Relaxed crystal structures

TlAu(SeO4)2 (C2/m), relaxed in r2SCAN+rVV10:
{"group": "C2/m", "cell": {"a": 10.471, "b": 5.251, "c": 7.222, "beta": 115.97}, "sites": [["Tl", "2a", 0, 0, 0], ["Au", "2d", 0, 0.5, 0.5], ["Se", "4i", 0.2021, 0, 0.6622], ["O", "4i", 0.1766, 0, 0.425], ["O", "4i", 0.363, 0, 0.8401], ["O", "8j", 0.1172, 0.2491, 0.715]]}

RbAu(SeO4)2 (C2/m), relaxed in r2SCAN+rVV10:
{"group": "C2/m", "cell": {"a": 10.495, "b": 5.251, "c": 7.292, "beta": 115.83}, "sites": [["Rb", "2a", 0, 0, 0], ["Au", "2d", 0, 0.5, 0.5], ["Se", "4i", 0.2014, 0, 0.6593], ["O", "4i", 0.1761, 0, 0.425], ["O", "4i", 0.3612, 0, 0.8351], ["O", "8j", 0.1169, 0.2491, 0.7122]]}

TlAlMo2O8 (P-3m1), relaxed in r2SCAN+rVV10:
{"group": "P-3m1", "cell": {"a": 5.552, "c": 7.2}, "sites": [["Al", "1a", 0, 0, 0], ["Tl", "1b", 0, 0, 0.5], ["Mo", "2d", "1/3", "2/3", 0.2317], ["O", "2d", "1/3", "2/3", 0.4713], ["O", "6i", 0.1581, 0.8419, 0.154]]}

TlAlMo2O8 (P-3m1), relaxed in PBEsol:
{"group": "P-3m1", "cell": {"a": 5.566, "c": 7.321}, "sites": [["Tl", "1a", 0, 0, 0], ["Al", "1b", 0, 0, 0.5], ["Mo", "2d", "1/3", "2/3", 0.2722], ["O", "2d", "1/3", "2/3", 0.0364], ["O", "6i", 0.1581, 0.8419, 0.3478]]}

PbSnW2O8 (C2), relaxed in r2SCAN+rVV10:
{"group": "I2", "cell": {"a": 5.313, "b": 11.963, "c": 5.541, "beta": 88.82}, "sites": [["W", "2a", 0, 0, 0], ["W", "2b", 0.5, 0.2613, 0], ["Pb", "2a", 0, 0.5163, 0], ["Sn", "2b", 0.5, 0.7776, 0], ["O", "4c", 0.139, 0.0831, 0.2235], ["O", "4c", 0.7519, 0.9178, 0.1442], ["O", "4c", 0.3573, 0.1776, 0.7769], ["O", "4c", 0.7383, 0.3439, 0.8472]]}

Tl2WMoO8 (P3), relaxed in r2SCAN+rVV10:
{"group": "P3", "cell": {"a": 5.539, "c": 7.723}, "sites": [["Tl", "1a", 0, 0, 0], ["Tl", "1a", 0, 0, 0.4968], ["Mo", "1b", "1/3", "2/3", 0.2482], ["W", "1c", "2/3", "1/3", 0.7522], ["O", "1b", "1/3", "2/3", 0.4712], ["O", "1c", "2/3", "1/3", 0.5269], ["O", "3d", 0.2837, 0.9453, 0.177], ["O", "3d", 0.7145, 0.052, 0.8235]]}

AgAu(SeO4)2 (P-1), relaxed in r2SCAN+rVV10:
{"group": "P-1", "cell": {"a": 6.037, "b": 5.243, "c": 6.735, "alpha": 82.59, "beta": 111.64, "gamma": 61.82}, "sites": [["Au", "1a", 0, 0, 0], ["Ag", "1g", 0, 0.5, 0.5], ["Se", "2i", 0.4109, 0.2569, 0.1685], ["O", "2i", 0.3236, 0.3696, 0.9003], ["O", "2i", 0.7516, 0.0494, 0.3529], ["O", "2i", 0.2805, 0.0511, 0.233], ["O", "2i", 0.2366, 0.5714, 0.2376]]}

AgAu(SeO4)2 (P1), relaxed in r2SCAN+rVV10:
{"group": "P1", "cell": {"a": 6.296, "b": 4.9, "c": 7.267, "alpha": 87.62, "beta": 112.87, "gamma": 59.69}, "sites": [["Au", "1a", 0, 0, 0], ["Ag", "1a", 0.0974, 0.5698, 0.6015], ["Se", "1a", 0.4183, 0.2279, 0.2244], ["Se", "1a", 0.591, 0.7606, 0.7732], ["O", "1a", 0.215, 0.5374, 0.9872], ["O", "1a", 0.7832, 0.4647, 0.009], ["O", "1a", 0.7466, 0.063, 0.3048], ["O", "1a", 0.2588, 0.9291, 0.6832], ["O", "1a", 0.3721, 0.9299, 0.1463], ["O", "1a", 0.6256, 0.0709, 0.8435], ["O", "1a", 0.2939, 0.3761, 0.3799], ["O", "1a", 0.7164, 0.6117, 0.6175]]}

PbSnW2O8 (P1), relaxed in r2SCAN+rVV10:
{"group": "P1", "cell": {"a": 5.306, "b": 7.205, "c": 5.531, "alpha": 67.6, "beta": 88.94, "gamma": 66.23}, "sites": [["W", "1a", 0, 0, 0], ["W", "1a", 0.2579, 0.536, 0.7461], ["Pb", "1a", 0.49, 0.0397, 0.4912], ["Sn", "1a", 0.7424, 0.5534, 0.2598], ["O", "1a", 0.0596, 0.1502, 0.1592], ["O", "1a", 0.7682, 0.1871, 0.6964], ["O", "1a", 0.8376, 0.8405, 0.2298], ["O", "1a", 0.3418, 0.8411, 0.943], ["O", "1a", 0.1645, 0.3812, 0.61], ["O", "1a", 0.4533, 0.3615, 0.0667], ["O", "1a", 0.4493, 0.6701, 0.5222], ["O", "1a", 0.9438, 0.7331, 0.7891]]}

TlAu(SO4)2 (C2/m), relaxed in r2SCAN+rVV10:
{"group": "C2/m", "cell": {"a": 10.242, "b": 5.06, "c": 7.171, "beta": 117.12}, "sites": [["Tl", "2a", 0, 0, 0], ["Au", "2d", 0, 0.5, 0.5], ["S", "4i", 0.2005, 0, 0.6655], ["O", "4i", 0.1687, 0, 0.4485], ["O", "4i", 0.3526, 0, 0.8207], ["O", "8j", 0.129, 0.2397, 0.7165]]}

TlAu(SeO4)2 (C2/m), relaxed in r2SCAN:
{"group": "C2/m", "cell": {"a": 10.755, "b": 5.269, "c": 7.414, "beta": 116.93}, "sites": [["Tl", "2a", 0, 0, 0], ["Au", "2d", 0, 0.5, 0.5], ["Se", "4i", 0.2001, 0, 0.6583], ["O", "4i", 0.1744, 0, 0.4265], ["O", "4i", 0.3581, 0, 0.8357], ["O", "8j", 0.1178, 0.2487, 0.7093]]}
